Relaxed structures from a DFT study of the gas-phase ligand exchange TiF4 + Al(CH3)2Cl → TiClF3 + Al(CH3)2F

They can include metastable forms and fragments. Learned potentials proposed many of the starting structures.

The products' complex (1 Al, 2 C, 1 Cl, 4 F, 6 H and 1 Ti atoms, singlet), relaxed in ωB97X-D3(BJ):
15
pbc="F F F"
Ti 1.786 -1.277 -0.914
F 0.771 -0.918 0.751
F 0.564 0.246 -1.277
F 2.824 -0.59 -2.128
F 3.039 -1.905 0.115
Al -0.419 0.387 0.262
C 0.033 2.038 1.168
H 1.119 2.232 1.163
H -0.457 2.907 0.696
H -0.291 2.022 2.223
C -2.157 -0.42 -0.022
H -2.666 -0.637 0.933
H -2.082 -1.37 -0.577
H -2.825 0.244 -0.597
Cl 0.762 -2.96 -1.797

An intermediate (1 Al, 2 C, 1 Cl, 4 F, 6 H and 1 Ti atoms, singlet), relaxed in ωB97X-D3(BJ):
15
pbc="F F F"
Ti 2.135 -1.08 -0.809
F 0.925 -0.557 0.729
F 3.426 -0.21 -0.039
F 2.842 -1.31 -2.389
F 2.013 -2.735 -0.299
Al -0.574 0.296 0.226
C -0.455 2.178 0.668
H 0.551 2.584 0.471
H -1.173 2.775 0.08
H -0.681 2.36 1.733
C -2.095 -0.896 0.364
H -2.46 -0.97 1.403
H -1.848 -1.917 0.028
H -2.941 -0.542 -0.25
Cl 0.333 0.023 -1.915

The reactants' complex (1 Al, 2 C, 1 Cl, 4 F, 6 H and 1 Ti atoms, singlet), relaxed in ωB97X-D3(BJ):
15
pbc="F F F"
Ti -0.475 -1.764 0.83
F -1.925 -1.996 1.761
F -0.232 -2.822 -0.532
F 0.684 -2.482 1.938
F -1.556 -0.575 -0.412
Al -0.616 0.907 -0.32
C 0.783 0.071 1.056
H 0.683 0.021 2.153
H 1.029 1.14 0.894
H 1.71 -0.452 0.767
C 0.266 1.341 -1.98
H -0.466 1.626 -2.754
H 0.843 0.487 -2.371
H 0.959 2.191 -1.862
Cl -1.688 2.306 0.831
